Relaxed surfaces of TiTaCu (P4/nmm)

Miller indices refer to the conventional cell with roughly a = 3.2 Å, c = 9.1 Å. A slab's termination, or an adsorbate's site, needn't be the most stable one. Unless it was free, the lattice is the bulk crystal's, which may come from another functional.

A (001) slab (4 Cu, 4 Ta and 4 Ti atoms), relaxed in r2SCAN:
12
Lattice="3.2049 0 0 0 3.2049 0 0 0 31.7084" pbc="T T F"
Cu 0.801 0.801 7.511
Ti 2.404 2.404 8.87
Ta 0.801 0.801 10.5
Ta 2.404 2.404 12.153
Ti 0.801 0.801 13.836
Cu 2.404 2.404 15.221
Cu 0.801 0.801 16.488
Ti 2.404 2.404 17.873
Ta 0.801 0.801 19.555
Ta 2.404 2.404 21.208
Ti 0.801 0.801 22.838
Cu 2.404 2.404 24.197

A (110) slab (10 Cu, 10 Ta and 10 Ti atoms), relaxed in r2SCAN:
30
Lattice="4.5324 0 0 0 9.0373 0 0 0 23.9648" pbc="T T F"
Ti 0 2.041 7.515
Ta 2.266 3.75 7.491
Ta 0 5.287 7.491
Ti 2.266 6.996 7.515
Cu 2.266 0.669 7.583
Cu 0 8.368 7.583
Cu 0 0.652 9.733
Ti 2.266 2.057 9.712
Ta 0 3.689 9.712
Ta 2.266 5.349 9.712
Ti 0 6.981 9.712
Cu 2.266 8.385 9.733
Cu 2.266 0.638 11.982
Ti 0 2.039 11.982
Ta 2.266 3.696 11.982
Ta 0 5.341 11.982
Ti 2.266 6.998 11.982
Cu 0 8.399 11.982
Cu 0 0.652 14.231
Cu 2.266 8.385 14.231
Ti 2.266 2.057 14.253
Ta 0 3.689 14.253
Ta 2.266 5.349 14.253
Ti 0 6.981 14.253
Cu 2.266 0.669 16.382
Ti 0 2.041 16.45
Ti 2.266 6.996 16.45
Cu 0 8.368 16.382
Ta 2.266 3.75 16.474
Ta 0 5.287 16.474

A (103) slab (10 Cu, 10 Ta and 10 Ti atoms), relaxed in r2SCAN:
30
Lattice="3.2049 0 0 0 13.1953 0 0 0 24.0189" pbc="T T F"
Ti 0.801 0.856 7.573
Ta 2.404 3.194 7.587
Ta 0.801 5.415 7.679
Cu 2.404 11.708 7.681
Ti 2.404 7.619 7.866
Cu 0.801 9.76 7.882
Ta 2.404 0.796 9.748
Ti 0.801 11.669 9.683
Ta 0.801 3.107 9.834
Cu 2.404 9.483 9.788
Cu 0.801 7.488 9.93
Ti 2.404 5.391 9.968
Cu 2.404 7.193 11.944
Ti 0.801 9.307 11.882
Ta 0.801 0.758 12.038
Ta 2.404 11.621 11.981
Ti 2.404 3.072 12.137
Cu 0.801 5.186 12.075
Cu 2.404 4.891 14.089
Ti 0.801 6.988 14.05
Cu 0.801 2.896 14.231
Ta 2.404 9.272 14.185
Ti 2.404 0.71 14.335
Ta 0.801 11.583 14.271
Cu 2.404 2.619 16.137
Ti 0.801 4.76 16.153
Cu 0.801 0.671 16.338
Ta 2.404 6.964 16.34
Ta 0.801 9.185 16.432
Ti 2.404 11.523 16.446

A (102) slab (10 Cu, 10 Ta and 10 Ti atoms), relaxed in r2SCAN:
30
Lattice="3.2049 0 0 0 11.0796 0 0 0 27.6207" pbc="T T F"
Ta 2.404 1.586 7.612
Ti 0.801 10.45 7.909
Cu 2.404 8.198 8.459
Cu 0.801 6.359 9
Ti 2.404 4.291 9.326
Ta 0.801 2.064 9.696
Ta 2.404 10.87 10.04
Ti 0.801 8.57 10.433
Cu 2.404 6.463 10.935
Cu 0.801 4.534 11.414
Ti 2.404 2.486 12.002
Ta 0.801 0.197 12.325
Ta 2.404 8.986 12.674
Ti 0.801 6.694 13.029
Cu 2.404 4.642 13.502
Cu 0.801 2.685 14.119
Ti 2.404 0.633 14.591
Ta 0.801 9.421 14.946
Ta 2.404 7.129 15.295
Ti 0.801 4.84 15.619
Cu 2.404 2.792 16.207
Cu 0.801 0.864 16.686
Ti 2.404 9.836 17.188
Ta 0.801 7.536 17.581
Ta 2.404 5.263 17.925
Ti 0.801 3.035 18.294
Cu 2.404 0.968 18.621
Cu 0.801 10.208 19.162
Ti 2.404 7.956 19.712
Ta 0.801 5.741 20.009
